Relaxed surfaces of Zr4Au2N6Hf3 (I4mm)

Miller indices refer to the conventional cell with roughly a = 3.2 Å, c = 40.7 Å. A slab's termination, or an adsorbate's site, needn't be the most stable one. Unless it was free, the lattice is the bulk crystal's, which may come from another functional.

A (001) slab (2 Au, 3 Hf, 6 N and 4 Zr atoms, net moment 0.6 μB), relaxed in r2SCAN with the first 7 atoms held:
15
Lattice="3.1932 0 0 0 3.1932 0 0 0 32.9778" pbc="T T F"
Au 0 0 6.209
Zr 1.597 1.597 8.04
Au 0 0 9.808
Zr 0 0 12.673
N 1.597 1.597 12.837
N 0 0 14.945
Hf 1.597 1.597 15.044
Zr 0 0 17.281
N 1.597 1.597 17.385
N 0 0 19.576
Hf 1.597 1.597 19.648
Zr 0 0 21.894
N 1.597 1.597 21.911
Hf 1.597 1.597 24.055
N 0 0 24.274

A (001) slab with F added as an adsorbate (8 Au, 1 F, 12 Hf, 24 N and 16 Zr atoms, net moment 3.1 μB), relaxed in r2SCAN with the first 28 atoms held:
61
Lattice="6.3864 0 0 0 6.3864 0 0 0 32.9778" pbc="T T F"
Au 0 0 6.209
Au 3.193 0 6.209
Au 0 3.193 6.209
Au 3.193 3.193 6.209
Zr 1.597 1.597 8.04
Zr 4.79 1.597 8.04
Zr 1.597 4.79 8.04
Zr 4.79 4.79 8.04
Au 0 0 9.808
Au 3.193 0 9.808
Au 0 3.193 9.808
Au 3.193 3.193 9.808
Zr 0 0 12.673
Zr 3.193 0 12.673
Zr 0 3.193 12.673
Zr 3.193 3.193 12.673
N 1.597 1.597 12.837
N 4.79 1.597 12.837
N 1.597 4.79 12.837
N 4.79 4.79 12.837
N 0 0 14.945
N 3.193 0 14.945
N 0 3.193 14.945
N 3.193 3.193 14.945
Hf 1.597 1.597 15.044
Hf 4.79 1.597 15.044
Hf 1.597 4.79 15.044
Hf 4.79 4.79 15.044
Zr 3.194 3.194 17.281
Zr 6.385 3.194 17.281
Zr 3.194 6.385 17.281
Zr 6.385 6.385 17.281
N 1.597 1.597 17.384
N 4.79 1.597 17.404
N 1.597 4.79 17.404
N 4.79 4.79 17.399
N 0.004 0.004 19.568
N 3.189 0.004 19.568
Hf 1.597 1.597 19.633
N 0.004 3.189 19.568
N 3.189 3.189 19.568
Hf 4.79 1.597 19.675
Hf 1.597 4.79 19.675
Hf 4.79 4.79 19.665
Zr 0.011 0.011 21.887
Zr 3.183 0.011 21.887
Zr 0.011 3.183 21.887
Zr 3.183 3.183 21.887
N 1.597 1.597 21.974
N 4.79 1.597 21.953
N 1.597 4.79 21.953
N 4.79 4.79 21.965
Hf 4.79 1.597 24.074
Hf 1.597 4.79 24.074
Hf 4.79 4.79 24.065
N 3.198 3.198 24.224
N 6.381 3.198 24.224
N 3.198 6.381 24.224
N 6.381 6.381 24.224
Hf 1.597 1.597 24.386
F 1.597 1.597 26.321
